Relaxed structures: Pn-3m Cu2O(110) on Fm-3m NaBr(110)

1 cell of Cu2O(110) on 1 of NaBr(110), with [001] along [1-10]; the film is strained by −1.8% and −1.8% in the plane and +3.0% along its normal. The learned potential PET-MAD placed the film on the substrate, for up to three pairs of terminations. DFT then relaxed up to 6 Å on each side of the interface, with the rest of the substrate held and the rest of the film rigid, and the same atoms of each slab alone.

The interface (9 Br, 32 Cu, 9 Na and 16 O atoms), relaxed in r2SCAN+rVV10:
66
Lattice="4.165 0 0 0 5.8901 0 0 0 56" pbc="T T F"
Br 0.007 2.943 7.137
Na 4.161 0 7.366
Na 2.09 2.946 9.169
Br 2.081 5.889 9.298
Br 0.001 2.944 11.33
Na 4.162 5.889 11.381
Br 2.083 0 13.434
Na 2.083 2.945 13.434
Na 0 0 15.516
Br 0 2.945 15.516
Br 2.083 0 17.599
Na 2.083 2.945 17.599
Br 0.013 2.94 19.642
Na 4.143 5.885 19.73
Na 2.121 2.935 21.65
Br 2.03 5.88 21.851
Br 0.045 2.931 23.613
Na 3.997 5.874 24.068
Cu 3.162 2.92 25.629
O 3.899 5.858 26.321
Cu 0.785 1.397 26.787
Cu 0.787 4.431 26.79
O 1.829 2.913 26.912
Cu 3.023 5.858 27.947
Cu 3.038 2.913 28.303
O 2.239 5.859 29.625
Cu 1.14 1.432 29.712
O 0.061 2.914 29.706
Cu 1.138 4.398 29.71
Cu 3.183 2.911 31.204
Cu 3.182 5.857 31.203
Cu 1.102 1.436 32.748
O 2.188 2.912 32.748
Cu 1.101 4.387 32.746
O 0.011 5.857 32.748
Cu 3.182 2.912 34.291
Cu 3.183 5.856 34.292
Cu 1.101 1.442 35.834
O 0.011 2.911 35.835
Cu 1.102 4.381 35.836
O 2.188 5.857 35.835
Cu 3.183 2.911 37.38
Cu 3.182 5.857 37.379
Cu 1.102 1.436 38.924
O 2.188 2.912 38.923
Cu 1.101 4.387 38.922
O 0.011 5.857 38.923
Cu 3.182 2.912 40.467
Cu 3.183 5.856 40.468
Cu 1.101 1.442 42.01
O 0.011 2.911 42.011
Cu 1.102 4.381 42.012
O 2.188 5.857 42.011
Cu 3.183 2.911 43.556
Cu 3.182 5.857 43.555
Cu 1.141 1.429 45.089
O 2.217 2.917 45.105
Cu 1.139 4.404 45.084
O 0.024 5.863 45.072
Cu 3.05 5.855 46.524
Cu 3.252 2.914 46.642
Cu 1.291 1.55 47.994
Cu 1.291 4.277 48.001
O 0.123 2.914 48.135
O 2.22 5.858 48.207
Cu 3.967 5.861 48.889

The strained slab of Pn-3m Cu2O(110) alone (32 Cu and 16 O atoms), relaxed in r2SCAN+rVV10:
48
Lattice="4.165 0 0 0 5.8901 0 0 0 38.4" pbc="T T F"
Cu 3.987 2.908 7.716
O 2.225 2.907 8.317
O 0.147 5.852 8.457
Cu 1.317 1.325 8.578
Cu 1.317 4.489 8.578
Cu 3.033 2.906 10.033
Cu 3.296 5.852 9.968
Cu 1.128 1.443 11.485
O 0.013 2.907 11.489
Cu 1.128 4.371 11.486
O 2.22 5.852 11.476
Cu 3.191 2.905 13.027
Cu 3.19 5.85 13.026
Cu 1.11 1.43 14.57
O 2.196 2.905 14.57
Cu 1.109 4.38 14.569
O 0.019 5.85 14.57
Cu 3.19 2.905 16.114
Cu 3.191 5.85 16.115
Cu 1.109 1.435 17.657
O 0.019 2.905 17.658
Cu 1.11 4.375 17.658
O 2.196 5.85 17.658
Cu 3.191 2.905 19.202
Cu 3.19 5.85 19.202
Cu 1.11 1.43 20.746
O 2.196 2.905 20.746
Cu 1.109 4.38 20.745
O 0.019 5.85 20.746
Cu 3.19 2.905 22.29
Cu 3.191 5.85 22.29
Cu 1.109 1.435 23.833
O 0.019 2.905 23.834
Cu 1.11 4.375 23.834
O 2.196 5.85 23.834
Cu 3.191 2.905 25.378
Cu 3.19 5.85 25.377
Cu 1.148 1.423 26.912
O 2.225 2.911 26.928
Cu 1.146 4.397 26.907
O 0.032 5.856 26.895
Cu 3.058 5.848 28.346
Cu 3.26 2.907 28.464
Cu 1.299 1.543 29.816
Cu 1.299 4.27 29.823
O 0.131 2.907 29.958
O 2.228 5.852 30.03
Cu 3.975 5.855 30.712
